Relaxed structures: amorphous SiO2/HfO2 with an oxide layer of 75% Dy and 25% Ho

Each slab has the added oxide between SiO2 below and HfO2 above. Learned potentials melted, quenched and relaxed it. DFT then relaxed only its middle, for up to 12 steps.

A slab (Dy6Hf24Ho2O108Si24), relaxed in r2SCAN:
164
Lattice="10.5 0 0 0 10.5 0 0 0 30" pbc="T T F"
O 4.485 0.013 5.141
O 4.401 7.62 5.204
O 4.502 2.638 5.688
Si 3.951 9.093 5.74
O 2.312 8.982 5.782
O 3.802 5.15 5.883
Si 5.057 1.201 6.138
O 6.688 1.162 6.303
O 2.048 3.235 6.516
Si 3.596 3.694 6.532
Si 4.222 6.594 6.485
O 0.42 6.954 6.918
Si 1.615 8.083 6.991
O 10.227 4.294 7.141
O 8.996 0.065 7.19
O 5.656 6.439 7.227
O 4.698 9.013 7.204
O 8.428 6.353 7.417
O 2.917 7.122 7.399
Si 7.608 0.792 7.619
Si 0.862 3.185 7.616
O 4.47 0.941 7.656
Si 9.959 5.845 7.657
O 0.477 1.61 7.799
O 0.916 9.347 7.792
Si 10.395 0.1 8.053
O 4.059 3.789 8.079
Si 6.963 6.134 8.119
O 6.933 4.547 8.41
Si 5.059 10.08 8.352
O 8.03 2.126 8.491
O 6.671 10.283 8.518
O 1.39 3.783 9.043
Si 7.011 3.182 9.214
O 10.206 5.767 9.272
O 5.615 2.422 9.48
O 7.007 7.046 9.456
Si 4.211 3.239 9.641
O 9.995 10.341 9.563
O 4.465 9.627 9.755
Si 0.428 4.558 10.098
O 3.108 2.336 10.448
O 9.993 3.289 10.452
O 7.549 3.554 10.7
O 4.581 4.352 10.819
Si 7.339 7.535 10.982
O 8.294 8.882 10.989
Si 9.294 10.143 10.975
O 8.483 1.077 11.17
Si 8.775 2.67 11.253
Si 4.801 9.251 11.297
O 1.096 5.19 11.396
O 5.835 7.961 11.547
O 7.92 6.401 11.927
O 3.452 8.535 11.878
Si 2.593 2.082 12.007
O 0.019 10.222 12.03
O 5.489 10.417 12.109
O 2.805 0.552 12.388
Si 4.853 4.016 12.41
O 1.076 2.374 12.455
O 0.885 7.576 12.689
O 6.117 3.059 12.81
Si 1.223 5.996 12.814
O 8.871 2.918 12.852
Hf 1.811 9.362 12.877
O 3.564 3.106 12.982
O 5.398 5.338 13.185
Dy 7.66 4.767 13.26
O 2.741 5.842 13.329
Ho 6.466 1.061 13.524
Hf 10.177 1.33 13.518
Dy 4.273 7.239 13.534
O 8.478 0.196 13.751
O 0.151 5.408 13.93
O 2.969 8.935 14.462
O 0.525 10.171 14.531
O 4.841 1.012 15.049
O 8.675 7.238 15.083
O 10.347 2.418 15.194
O 7.474 4.288 15.432
Dy 8.833 9.453 15.443
Dy 3.74 2.737 15.557
Hf 10.387 6.432 15.605
O 7.395 1.406 15.774
O 4.638 6.781 15.822
O 1.871 7.072 15.898
O 6.812 8.856 15.972
O 2.099 1.421 16.181
Ho 1.805 9.509 16.154
Si 7.298 2.939 16.325
Si 0.63 2.031 16.524
O 2.958 4.756 16.49
Si 3.22 6.367 16.468
Dy 6.966 6.72 16.537
Dy 5.775 0.046 16.74
O 5.706 3.019 16.817
O 10.423 8.35 16.945
O 9.565 5.415 17.022
O 10.325 0.721 17.183
O 0.741 3.261 17.618
O 8.285 2.898 17.655
O 3.379 2.783 18.084
O 3.065 6.656 18.109
O 2.916 9.837 18.064
O 6.218 5.272 18.329
O 8.149 7.332 18.402
Hf 2.315 4.581 18.535
O 7.438 10.443 18.456
Hf 9.551 4.199 18.624
Hf 9.126 0.86 18.747
O 5.178 0.964 18.663
O 5.288 8.52 18.713
Hf 5.332 3.355 18.817
Hf 10.133 7.752 18.882
Hf 3.212 1.029 19.135
O 0.547 5.746 19.239
Hf 3.356 8.229 19.442
O 3.983 4.715 19.717
O 9.795 9.77 19.722
O 9.732 2.395 19.844
Hf 7.04 6.311 19.791
Hf 6.125 9.859 19.904
O 1.362 8.27 19.999
O 6.713 2.804 20.066
O 8.597 5.129 20.068
O 1.674 3.595 20.197
O 1.762 0.787 20.543
O 4.229 2.271 20.638
O 4.089 10.097 20.598
O 7.033 8.265 20.726
O 9.565 7.46 20.924
O 3.895 7.5 21.181
Hf 0.583 2.305 21.395
Hf 3.274 4.005 21.541
Hf 0.217 5.868 21.719
Hf 0.14 9.256 21.683
O 6.632 5.99 21.795
O 6.789 0.225 21.909
Hf 5.981 2.353 21.869
O 2.244 5.596 22.054
Hf 3.148 0.504 22.289
O 10.338 3.929 22.335
O 10.296 0.761 22.431
Hf 8.01 7.548 22.37
O 2.396 2.433 22.461
O 7.818 2.636 22.627
O 5.03 4.056 22.563
O 1.863 9.56 22.592
O 0.776 7.471 22.84
Hf 2.867 7.628 22.844
O 8.952 9.227 22.987
O 4.864 1.247 23.113
O 9.074 5.97 23.076
Hf 8.586 0.885 23.547
O 3.984 9.361 23.544
Hf 5.904 9.812 23.526
Hf 5.671 5.77 23.586
O 6.469 7.84 23.696
Hf 8.71 4.012 23.761
O 3.917 6.501 24.088
O 7.056 4.771 24.56
O 7.144 0.193 24.716
O 9.309 2.357 24.666

A slab (Dy6Hf24Ho2O108Si24), relaxed in r2SCAN:
164
Lattice="10.5 0 0 0 10.5 0 0 0 29" pbc="T T F"
O 0.985 2.749 5.153
O 1.237 5.369 5.28
O 4.037 5.784 5.351
O 2.121 0.061 5.527
O 10.129 0.573 5.528
O 2.299 7.861 5.505
O 9.185 4.072 5.736
O 6.572 4.59 5.839
Si 2.515 6.272 5.828
O 8.583 8.67 5.833
Si 1.067 1.28 5.862
O 7.373 2.01 5.915
Si 0.334 4.105 5.851
O 6.233 7.219 5.899
Si 5.492 5.781 6.165
Si 7.741 3.559 6.367
Si 1.964 9.177 6.402
Si 9.562 9.841 6.441
O 6.373 9.893 6.372
Si 7.108 8.425 6.532
Si 7.122 0.737 6.93
O 0.416 9.106 6.952
O 1.441 1.63 7.431
O 2.531 6.176 7.446
O 8.574 0.166 7.457
O 0.587 4.054 7.451
O 5.068 5.57 7.725
O 2.905 9.26 7.728
O 7.752 3.458 8.023
O 3.155 3.699 7.996
O 7.347 8.009 8.091
O 6.284 1.317 8.187
Si 1.657 3.068 8.168
Si 3.575 5.255 8.28
Si 6.792 2.629 9.033
Si 2.873 8.718 9.267
O 1.689 7.59 9.383
O 5.648 3.63 9.574
Si 7.923 7.717 9.585
O 9.55 7.885 9.567
O 1.253 3.104 9.721
O 4.306 8.197 9.695
O 3.578 5.258 9.901
O 7.735 6.148 10.097
Si 0.38 7.272 10.245
O 7.7 2.12 10.253
O 0.233 5.653 10.409
O 2.385 9.758 10.49
Si 4.753 4.421 10.688
O 7.256 8.635 10.735
Si 0.554 4.108 10.799
O 9.781 3.299 11.328
O 5.539 5.734 11.36
Si 8.287 2.773 11.613
Si 7.196 5.708 11.575
Ho 5.189 8.033 11.583
O 0.575 8.148 11.66
O 4.405 3.341 11.788
Si 1.941 9.088 11.932
O 1.652 4.111 11.966
O 7.45 4.16 11.963
O 4.757 0.432 12.501
Dy 3.065 1.912 12.586
O 7.485 6.776 12.706
O 3.14 8.298 12.664
O 7.987 1.83 12.842
O 1.485 10.416 12.819
Dy 8.405 8.929 12.912
O 6.254 8.961 13.37
Si 1.671 4.674 13.514
O 3.184 5.28 13.569
Si 5.381 10.269 13.822
O 0.627 5.801 13.897
Dy 6.259 2.743 13.962
O 9.661 0.015 14.175
O 1.592 3.237 14.256
Si 0.733 10.254 14.34
O 4.093 2.246 14.382
O 5.738 4.814 14.403
O 1.044 8.699 14.739
Si 4.249 5.243 14.787
O 8.786 8.017 14.75
O 6.329 0.581 14.879
O 4.234 9.757 14.855
O 4.508 6.83 15.107
O 8.702 5.527 15.174
Dy 6.891 6.81 15.203
O 1.488 0.776 15.312
Hf 2.994 8.136 15.261
Hf 10.296 6.794 15.499
O 7.522 2.908 15.703
Hf 2.665 2.356 15.81
Ho 8.678 1.096 15.97
O 3.5 4.399 15.979
O 1.885 6.801 16.321
Hf 8.432 4.382 16.727
O 6.566 8.459 16.825
Hf 5.233 10.112 16.78
O 3.899 1.252 16.983
O 0.038 5.207 16.96
O 3.65 8.786 16.991
O 9.674 2.635 17.096
O 6.835 5.562 17.12
O 7.143 0.39 17.397
O 9.576 7.551 17.363
Hf 2.212 5.118 17.52
O 2.017 3.028 17.654
O 9.806 10.234 17.717
Hf 8.168 8.864 18.039
O 3.73 5.918 18.397
Hf 10.376 3.286 18.813
O 8.849 4.704 18.833
O 4.912 10.385 18.807
Hf 3.297 1.294 18.953
Hf 10.013 6.399 19.045
Dy 3.122 8.132 18.983
O 2.057 10.158 18.986
Dy 5.919 5.937 19.085
Hf 6.814 1.022 19.315
O 1.03 4.927 19.254
O 8.252 7.407 19.547
Hf 0.129 10.342 19.5
O 8.364 2.254 19.63
O 0.946 7.839 19.623
O 1.06 1.825 19.663
O 4.932 2.302 19.654
O 5.043 7.708 19.749
O 8.174 10.027 19.677
O 3.048 0.986 21.311
O 6.557 0.99 21.309
O 10.058 0.989 21.305
O 3.046 6.238 21.313
O 6.555 6.243 21.309
O 10.052 6.242 21.315
O 3.05 3.51 21.511
O 6.553 3.514 21.501
O 10.051 3.517 21.503
O 3.06 8.763 21.508
O 6.56 8.766 21.499
O 10.063 8.764 21.508
Hf 1.299 2.396 21.794
Hf 4.803 2.399 21.796
Hf 8.305 2.398 21.79
Hf 1.309 7.647 21.801
Hf 4.809 7.65 21.794
Hf 8.309 7.649 21.795
Hf 3.051 4.982 22.896
Hf 6.554 4.984 22.89
Hf 10.052 4.982 22.896
Hf 3.061 10.232 22.896
Hf 6.562 10.232 22.891
Hf 10.062 10.235 22.892
O 1.304 1.021 23.266
O 4.806 1.023 23.264
O 8.313 1.023 23.26
O 1.297 3.83 23.323
O 4.805 3.834 23.321
O 8.301 3.833 23.319
O 1.303 6.271 23.273
O 4.802 6.274 23.262
O 8.3 6.275 23.268
O 1.314 9.079 23.328
O 4.816 9.082 23.323
O 8.309 9.082 23.321

A slab (Dy6Hf24Ho2O108Si24), relaxed in r2SCAN:
164
Lattice="10.5 0 0 0 10.5 0 0 0 29" pbc="T T F"
O 5.09 1.649 5.228
O 2.459 2.173 5.243
O 3.092 10.142 5.21
O 7.808 2.2 5.492
O 2.63 7.328 5.517
Si 3.602 1.123 5.713
O 10.441 2.784 5.808
O 6.095 4.151 5.754
Si 6.279 2.517 5.944
O 2.141 4.635 5.901
O 9.418 0.23 5.971
O 0.182 6.115 5.963
Si 1.507 3.139 6.14
Si 3.26 8.761 6.06
Si 9.194 1.832 6.269
Si 1.749 6.162 6.293
O 4.846 8.746 6.284
O 8.343 5.433 6.4
O 9.32 8.074 6.527
Si 6.777 5.261 6.745
O 6.265 6.781 6.7
O 7.219 9.412 6.823
Si 9.443 6.507 6.899
Si 8.832 9.543 6.923
Si 6.088 8.315 7.19
O 3.617 1.126 7.344
O 6.202 2.205 7.543
O 2.619 8.9 7.538
O 1.699 2.822 7.735
O 8.988 1.961 7.894
O 1.749 6.509 7.901
O 6.53 4.688 8.244
Si 3.077 2.262 8.371
O 9.324 9.931 8.422
O 4.138 3.494 8.471
O 9.465 6.393 8.53
Si 5.746 3.326 8.621
Si 2.61 7.685 8.613
O 5.972 8.357 8.823
O 3.969 6.852 8.926
Si 9.307 0.907 9.143
O 2.869 1.607 9.812
O 10.495 1.747 9.867
Si 5.055 7.627 9.938
O 1.858 8.231 9.923
O 0.033 4.43 10.035
Si 9.639 5.782 10.01
O 6.139 2.842 10.101
O 8.525 0.39 10.511
O 8.213 5.477 10.718
O 5.787 6.388 10.695
Si 10.476 3.036 10.884
O 10.263 6.944 10.913
O 4.584 8.695 11.003
Si 0.932 7.99 11.213
Si 2.808 2.051 11.355
Si 5.598 2.918 11.623
Si 6.92 5.734 11.587
O 0.217 9.432 11.572
O 1.372 2.735 11.742
O 3.992 3.123 11.652
Si 9.189 10.059 11.758
O 9.291 3.097 11.922
O 8.193 8.811 12.078
O 6.278 4.335 12.228
O 2.908 0.75 12.298
O 1.768 7.366 12.424
O 6.058 1.654 12.489
Dy 4.708 9.974 12.772
O 9.399 0.533 13.028
O 7.128 6.603 12.998
Dy 8.086 2.362 13.516
Si 7.684 8.124 13.457
Dy 1.046 0.924 13.605
Si 2.58 7.13 13.8
O 3.804 8.2 13.814
O 3.216 5.638 14.012
O 6.412 9.012 14.009
Dy 5.517 5.236 14.485
O 8.652 8.241 14.73
O 4.075 0.2 14.82
O 7.238 3.977 14.829
O 1.58 2.511 14.886
O 1.667 7.52 15.087
O 4.556 3.404 15.237
O 7.006 1.097 15.313
O 9.466 2.545 15.264
O 0.523 0.096 15.541
Ho 2.607 4.231 15.722
Hf 7.158 9.708 15.852
Hf 4.92 1.568 15.99
Dy 3.752 8.779 16.026
O 5.297 6.72 16.09
Dy 0.113 8.626 16.319
Hf 0.475 1.899 16.549
Hf 7.963 3.189 16.518
O 5.534 9.976 16.974
O 3.263 1.696 17.11
O 8.553 9.277 17.16
O 1.272 3.607 17.345
O 2.026 9.062 17.264
O 6.29 2.498 17.454
O 8.283 4.813 17.522
O 3.22 5.43 17.569
O 9.161 1.93 17.69
Hf 5.065 6.405 18.026
O 3.999 8.085 18.399
O 0.214 5.903 18.529
O 0.879 1.065 18.564
O 6.579 7.894 18.585
O 10.472 8.522 18.718
Hf 2.862 1.478 19.007
O 5.512 4.705 18.95
Hf 1.826 4.863 18.984
Hf 8.519 8.57 19.078
O 4.907 1.191 19.244
Hf 1.934 8.434 19.161
Hf 9.155 5.008 19.268
Ho 5.311 9.491 19.337
Hf 6.008 2.892 19.364
Hf 9.746 1.702 19.563
O 0.021 3.507 19.731
O 2.914 3.269 19.837
O 7.977 3.129 19.861
O 2.511 6.659 19.893
O 2.906 10.1 19.865
O 8.267 10.401 19.869
O 8.428 6.733 19.952
O 1.354 1.546 21.514
O 6.604 1.54 21.526
O 1.349 5.041 21.514
O 6.599 5.035 21.527
O 1.352 8.543 21.516
O 6.601 8.531 21.527
O 3.883 1.54 21.709
O 9.132 1.538 21.719
O 3.879 5.044 21.712
O 9.126 5.035 21.727
O 3.881 8.543 21.712
O 9.129 8.537 21.722
Hf 2.766 3.291 21.993
Hf 8.015 3.285 22.014
Hf 2.765 6.792 21.995
Hf 8.015 6.787 22.014
Hf 2.766 10.292 21.995
Hf 8.018 10.287 22.009
Hf 0.107 1.539 23.105
Hf 5.349 1.538 23.106
Hf 0.107 5.037 23.106
Hf 5.348 5.04 23.108
Hf 0.105 8.539 23.105
Hf 5.348 8.539 23.108
O 1.402 3.292 23.471
O 4.203 3.291 23.522
O 6.645 3.286 23.486
O 9.46 3.285 23.539
O 1.401 6.79 23.472
O 4.202 6.793 23.527
O 6.646 6.784 23.486
O 9.461 6.79 23.536
O 1.4 10.294 23.47
O 4.202 10.29 23.53
O 6.644 10.288 23.477
O 9.459 10.29 23.536

A slab (Dy6Hf24Ho2O108Si24), relaxed in r2SCAN:
164
Lattice="10.5 0 0 0 10.5 0 0 0 29" pbc="T T F"
O 4.387 8.602 5.112
O 2.157 7.042 5.252
O 7.006 9.18 5.277
O 1.742 9.541 5.33
O 4.971 0.527 5.522
O 9.665 8.575 5.539
Si 2.89 8.423 5.687
Si 5.517 9.542 5.828
O 10.315 5.756 5.931
O 5.868 2.868 5.966
O 2.182 4.626 5.991
O 7.888 6.806 6.035
O 10.125 0.453 6.059
O 8.047 4.34 6.136
Si 8.16 8.385 6.11
Si 0.329 9.527 6.149
Si 1.388 6 6.229
O 3.144 2.26 6.274
Si 4.702 1.822 6.433
O 0.4 2.81 6.45
Si 8.85 5.644 6.6
Si 1.938 3.24 6.754
Si 7.188 3.207 6.858
Si 9.874 1.693 7.031
O 8.286 2.009 7.013
O 3.113 8.473 7.304
O 5.635 9.435 7.442
O 8.072 8.752 7.705
O 0.643 9.047 7.687
O 1.496 6.551 7.76
O 4.987 1.571 8.025
O 8.966 5.626 8.223
Si 1.843 8.073 8.228
O 1.97 3.516 8.339
O 6.578 3.609 8.328
O 10.328 1.296 8.516
Si 6.776 9.222 8.568
Si 5.517 2.679 9.131
O 7.333 0.06 9.261
O 6.013 8.273 9.629
O 4.239 3.458 9.721
Si 9.218 6.216 9.704
Si 2.634 3.626 9.798
O 2.001 7.739 9.818
Si 0.504 1.431 10.042
O 0.139 5.515 10.034
O 9.411 7.786 9.955
O 6.25 2.063 10.447
O 1.939 2.246 10.398
O 2.472 5.061 10.578
Si 1.415 6.329 10.591
Si 6.88 0.6 10.706
O 0.846 10.467 10.682
O 8.068 5.673 10.76
O 9.931 2.243 10.949
Si 5.728 8.421 11.255
O 5.742 10.149 11.306
O 5.532 6.643 11.521
O 8.21 0.47 11.646
Ho 9.932 8.966 11.599
Si 7.118 6.404 11.83
O 7.361 8.067 11.853
O 0.894 7.02 11.959
Dy 2.873 10.229 12.079
O 4.32 8.562 12.218
Si 9.119 1.732 12.264
O 8.153 2.872 12.798
O 10.048 0.977 13.334
O 7.05 5.735 13.321
O 1.463 9.324 13.344
O 3.509 1.167 13.534
O 9.575 8.419 13.787
Dy 5.032 7.188 13.867
O 3.049 6.343 14.144
Ho 1.062 7.051 14.115
Dy 7.071 3.773 14.274
O 6.823 8.601 14.317
O 6.074 1.177 14.473
O 4.766 3.434 14.48
Si 4.54 1.807 14.566
Si 8.34 8.422 14.817
Dy 0.319 10.266 14.884
O 0.727 4.938 15.2
O 8.821 3.375 15.624
Dy 3.273 4.8 15.554
O 4.74 8.793 15.685
O 8.448 9.868 15.651
Hf 6.276 10.08 15.674
Si 10.391 3.726 15.85
O 8.427 7.171 15.838
O 0.876 2.378 15.889
O 5.115 6.047 15.895
O 1.128 8.29 15.919
O 4.182 1.492 16.143
Hf 4.696 7.438 17.237
O 6.497 0.724 17.42
O 2.846 6.228 17.37
O 3.172 3.623 17.624
O 10.289 3.836 17.565
O 6.567 8.495 17.627
O 6.401 3.398 17.713
Dy 8.341 2.223 17.842
O 10.21 6.417 17.806
Hf 8.497 7.539 17.786
Hf 1.322 7.703 17.783
O 3.156 8.711 17.808
O 9.983 8.922 17.774
Hf 1.422 2.408 17.896
Hf 4.776 2.092 17.978
O 10.413 1.158 18.233
O 2.775 1.097 18.408
O 4.989 5.98 18.881
O 8.064 5.945 18.958
Hf 3.131 5.02 19.163
Hf 10.152 5.015 19.246
Hf 6.571 9.938 19.198
Hf 6.519 4.68 19.273
Hf 3.282 9.918 19.345
Hf 9.893 10.093 19.338
O 4.973 0.706 19.432
O 8.176 0.681 19.399
O 1.438 6.086 19.53
O 1.306 3.511 19.648
O 1.325 9.046 19.647
O 4.748 3.498 19.733
O 8.393 3.529 19.669
O 8.307 8.663 19.71
O 4.903 8.706 19.772
O 3.084 4.662 21.383
O 6.586 4.658 21.383
O 10.084 4.661 21.382
O 3.091 9.907 21.378
O 6.586 9.91 21.381
O 10.092 9.912 21.378
O 3.087 2.134 21.569
O 6.583 2.133 21.573
O 10.085 2.136 21.576
O 3.085 7.382 21.579
O 6.589 7.38 21.57
O 10.082 7.384 21.577
Hf 1.336 3.251 21.862
Hf 4.834 3.253 21.864
Hf 8.334 3.251 21.864
Hf 1.335 8.498 21.861
Hf 4.838 8.499 21.863
Hf 8.335 8.501 21.861
Hf 3.088 0.663 22.96
Hf 6.584 0.665 22.965
Hf 10.087 0.663 22.962
Hf 3.082 5.912 22.969
Hf 6.585 5.914 22.966
Hf 10.08 5.913 22.967
O 1.333 4.617 23.338
O 4.832 4.62 23.339
O 8.333 4.621 23.337
O 1.34 9.867 23.333
O 4.839 9.87 23.335
O 8.339 9.873 23.33
O 1.339 1.809 23.385
O 4.833 1.814 23.392
O 8.333 1.813 23.391
O 1.329 7.059 23.391
O 4.838 7.062 23.39
O 8.331 7.065 23.397

A slab (Dy6Hf24Ho2O108Si24), relaxed in r2SCAN:
164
Lattice="10.5 0 0 0 10.5 0 0 0 29" pbc="T T F"
O 1.002 2.716 5.488
O 2.278 7.878 5.51
O 2.104 0.169 5.551
O 9.487 4.816 5.606
O 1.642 5.239 5.617
O 3.65 2.209 5.753
O 10.461 9.365 5.813
Si 0.465 4.179 6.03
Si 2.14 1.703 6.103
Si 1.547 9.244 6.092
O 4.192 6.049 6.196
Si 2.596 6.413 6.215
O 9.032 7.354 6.196
O 7.857 9.764 6.159
O 6.905 5.936 6.254
O 5.622 3.816 6.352
O 6.033 1.217 6.525
Si 8.516 5.862 6.467
Si 9.152 8.893 6.625
Si 4.952 2.414 6.701
Si 5.515 5.344 6.868
Si 6.982 0.121 7.227
O 0.287 3.91 7.621
O 2.01 1.713 7.739
O 1.738 9.137 7.696
O 2.138 6.531 7.77
O 8.753 5.523 8.031
O 6.092 9.52 8.057
O 8.085 0.843 8.211
O 4.447 2.524 8.252
O 9.304 9.105 8.26
O 5.449 5.414 8.504
O 3.814 0.083 8.619
Si 2.284 7.912 8.592
Si 9.769 4.477 8.721
Si 3.244 1.565 8.781
O 3.886 8.082 8.841
Si 4.805 9.402 9.028
O 8.782 3.264 9.216
Si 9.043 10.442 9.194
O 10.371 0.704 9.853
O 1.452 7.63 9.939
O 10.489 4.948 10.114
Si 5.761 5.601 10.079
O 2.463 1.823 10.151
O 6.694 4.323 10.44
O 6.516 6.963 10.37
O 8.078 9.943 10.444
Si 7.859 3.275 10.545
O 5.148 9.72 10.555
Si 1.269 0.861 10.735
O 7.258 1.832 10.91
O 1.919 9.9 10.902
O 4.421 5.423 11.008
Si 1.191 8.489 11.276
Dy 8.138 7.783 11.463
Si 7.684 0.491 11.711
Si 10.105 4.847 11.729
O 10.188 8.691 11.703
O 8.892 3.672 11.768
Si 4.892 10.004 12.118
O 1.33 1.549 12.239
O 9.508 6.241 12.197
O 3.89 0.753 12.477
O 3.362 3.528 12.524
O 8.958 0.55 12.615
Si 4.327 4.903 12.554
O 1.861 7.853 12.614
O 6.399 10.451 12.555
O 4.434 8.572 12.72
O 0.589 4.191 12.826
Si 2.892 2.009 12.86
O 5.718 4.586 13.222
O 3.493 6.076 13.443
Dy 9.8 2.308 13.463
Si 3.255 7.728 13.512
O 7.953 8.153 13.527
Dy 10.162 7.825 13.986
O 2.582 2.002 14.428
O 7.945 2.422 14.488
O 2.983 8.541 14.848
Ho 1.591 4.331 14.872
Ho 6.843 4.307 15.029
O 0.631 6.171 15.001
O 8.253 6.006 15.205
O 0.191 9.684 15.166
O 0.16 2.757 15.345
Hf 7.081 7.73 15.295
O 6.228 9.643 15.327
Dy 2.191 0.043 15.394
Hf 6.962 0.981 15.534
O 5.585 2.367 15.513
O 5.581 6.327 15.514
O 8.772 8.184 16.41
Dy 9.857 6.057 16.794
O 8.694 0.907 16.885
O 3.55 0.476 17.095
O 8.8 4.086 17.109
Hf 10.056 9.592 17.149
O 0.918 0.754 17.225
O 0.972 4.268 17.153
Hf 10.127 2.59 17.328
O 6.26 4.396 17.284
Hf 5.063 6.12 17.424
O 6.293 7.929 17.38
O 0.725 7.957 17.383
O 6.161 0.721 17.483
Dy 4.855 2.63 17.553
O 3.616 4.708 17.569
O 3.717 7.646 17.735
Hf 4.858 9.494 17.784
Hf 2.225 0.779 18.848
Hf 2.093 4.213 18.825
Hf 7.614 4.273 18.798
O 8.633 6.161 18.755
O 8.674 9.542 18.79
Hf 7.602 0.842 18.884
Hf 7.573 7.829 18.935
Hf 2.043 7.959 18.865
O 3.268 2.493 19.001
O 8.727 2.491 18.997
O 0.796 2.587 19.199
O 3.418 9.633 19.201
O 6.224 2.619 19.317
O 1.314 6.079 19.319
O 6.069 6.121 19.293
O 0.864 9.649 19.32
O 6.137 9.549 19.375
O 2.07 0.843 20.98
O 7.317 0.839 20.968
O 2.073 4.341 20.987
O 7.32 4.346 20.971
O 2.07 7.836 20.98
O 7.319 7.838 20.975
O 4.79 0.831 21.168
O 10.046 0.842 21.17
O 4.796 4.335 21.177
O 10.047 4.338 21.174
O 4.794 7.832 21.174
O 10.045 7.839 21.168
Hf 0.664 2.59 21.468
Hf 5.907 2.583 21.452
Hf 0.664 6.089 21.465
Hf 5.913 6.085 21.462
Hf 0.662 9.589 21.46
Hf 5.908 9.584 21.457
Hf 3.326 0.831 22.565
Hf 8.573 0.838 22.554
Hf 3.329 4.332 22.57
Hf 8.574 4.338 22.557
Hf 3.326 7.83 22.565
Hf 8.577 7.838 22.557
O 2.034 2.583 22.943
O 7.282 2.591 22.919
O 2.034 6.09 22.942
O 7.284 6.089 22.936
O 2.034 9.588 22.931
O 7.282 9.594 22.926
O 4.478 2.578 22.987
O 9.722 2.587 22.989
O 4.478 6.08 22.992
O 9.723 6.09 22.983
O 4.477 9.581 22.99
O 9.723 9.588 22.983

A slab (Dy6Hf24Ho2O108Si24), relaxed in r2SCAN:
164
Lattice="10.5 0 0 0 10.5 0 0 0 29" pbc="T T F"
O 3.56 4.599 5.063
O 1.228 3.155 5.266
O 6.222 5.467 5.317
O 5.62 2.829 5.389
O 1.014 5.761 5.416
O 0.452 0.403 5.661
Si 5.069 4.354 5.71
Si 2.032 4.522 5.715
O 8.871 6.285 5.731
O 6.392 0.08 5.774
O 6.923 8.059 5.839
O 0.21 8.219 5.921
Si 7.275 6.494 6.072
Si 0.953 1.858 6.227
Si 10.4 6.647 6.217
Si 6.131 1.59 6.341
Si 10.399 9.663 6.593
Si 7.186 9.444 6.653
O 2.431 1.623 6.837
O 8.786 9.761 6.764
O 7.603 1.926 6.901
O 10.278 2.245 7.281
O 4.848 4.446 7.316
O 2.263 4.556 7.327
O 5.017 1.381 7.495
O 8.531 4.134 7.656
O 7.056 6.276 7.664
Si 8.781 2.547 7.788
O 0.083 6.417 7.827
Si 3.51 1.493 8.029
O 0.661 9.747 8.039
O 6.623 9.384 8.188
Si 3.548 4.322 8.286
Si 7.683 5.137 8.595
O 3.064 0.186 8.838
O 3.448 2.837 8.933
O 8.499 2.133 9.285
Si 1.559 10.268 9.292
Si 10.216 6.425 9.392
O 3.646 5.374 9.474
O 6.584 4.474 9.569
O 8.749 5.806 9.606
Si 6.566 9.415 9.835
O 0.769 1.038 9.88
O 10.228 7.869 10.07
O 0.826 5.634 10.244
O 6.715 0.472 10.251
O 5.191 8.807 10.467
O 1.753 9.266 10.534
Si 7.776 1.609 10.61
O 7.752 8.692 10.688
O 0.185 3.307 10.756
Si 3.71 5.316 11.082
Si 0.21 1.765 11.196
Si 6.501 4.208 11.168
Si 0.61 8.42 11.325
O 6.925 2.692 11.427
O 9.118 1.273 11.463
Si 0.883 4.579 11.454
O 3.723 6.853 11.522
O 4.992 4.502 11.633
O 2.513 4.411 11.717
Si 4.69 8.111 11.862
O 7.448 5.16 12.051
O 9.947 9.336 12.099
Si 8.379 8.797 12.202
O 1.229 7.492 12.415
O 0.872 1.515 12.627
O 5.965 7.395 12.613
O 8.487 7.307 12.876
O 0.385 4.704 12.953
O 4.061 9.003 13.026
Si 7.146 6.404 13.054
O 7.688 9.842 13.213
Dy 9.597 0.687 13.674
O 8.771 2.667 14.211
Dy 2.331 3.886 14.223
Dy 2.441 7.734 14.173
O 3.23 5.766 14.407
O 6.943 5.804 14.529
Ho 9.451 4.855 14.55
Dy 5.764 9.634 14.8
O 10.426 6.703 15.2
O 6.5 1.209 15.349
O 4.104 3.473 15.471
O 0.779 3.971 15.664
Dy 5.003 5.661 15.721
O 9.742 0.69 15.77
O 4.202 7.967 15.757
O 4.125 0.193 15.89
O 1.519 8.916 15.852
Hf 8.165 2.127 16.009
O 6.977 9.015 16.432
Hf 4.924 1.99 16.54
O 8.877 4.035 16.56
O 6.552 3.274 16.91
Hf 0.21 7.569 16.882
Hf 3.221 9.268 17.081
O 1.467 6.169 17.535
Hf 0.315 4.497 17.564
Ho 0.229 0.086 17.655
O 2.312 0.662 17.784
O 5.969 5.887 17.776
O 8.648 1.114 17.926
O 9.237 6.209 17.862
O 5.836 0.585 18.011
Hf 7.422 9.822 18.097
Hf 7.575 4.587 18.163
O 9.401 8.835 18.162
O 1.499 8.725 18.29
O 4.22 2.617 18.438
O 1.588 3.471 18.593
O 4.172 8.201 18.599
O 9.438 3.806 18.98
Hf 2.366 1.852 19.356
Hf 5.546 7 19.429
O 7.132 8.374 19.447
O 7.077 3.175 19.538
Dy 2.228 7.048 19.489
Hf 5.607 1.743 19.632
Hf 8.972 7.232 19.605
Hf 8.922 2.071 19.708
O 0.32 1.08 19.768
O 7.462 5.892 19.984
O 7.397 0.646 20.136
O 4.004 5.931 20.123
O 0.232 6.319 20.104
O 3.896 0.757 20.192
O 2.11 1.949 21.748
O 5.613 1.953 21.745
O 9.104 1.956 21.749
O 2.126 7.198 21.741
O 5.619 7.202 21.741
O 9.112 7.203 21.747
O 2.118 4.671 21.941
O 5.618 4.673 21.943
O 2.115 9.923 21.937
O 5.619 9.926 21.936
O 9.117 9.925 21.939
O 9.118 4.677 21.951
Hf 0.366 0.539 22.23
Hf 3.866 0.54 22.226
Hf 7.366 0.545 22.228
Hf 0.371 5.787 22.23
Hf 3.87 5.789 22.227
Hf 7.367 5.792 22.233
Hf 2.116 3.203 23.333
Hf 5.615 3.203 23.333
Hf 9.114 3.204 23.337
Hf 2.12 8.451 23.326
Hf 5.619 8.454 23.325
Hf 9.118 8.456 23.331
O 0.36 1.907 23.703
O 3.865 1.909 23.7
O 7.359 1.911 23.706
O 0.375 7.157 23.697
O 3.874 7.16 23.699
O 7.364 7.162 23.705
O 0.37 4.349 23.763
O 3.864 4.353 23.759
O 7.365 4.354 23.763
O 0.368 9.598 23.756
O 3.868 9.602 23.751
O 7.37 9.605 23.753
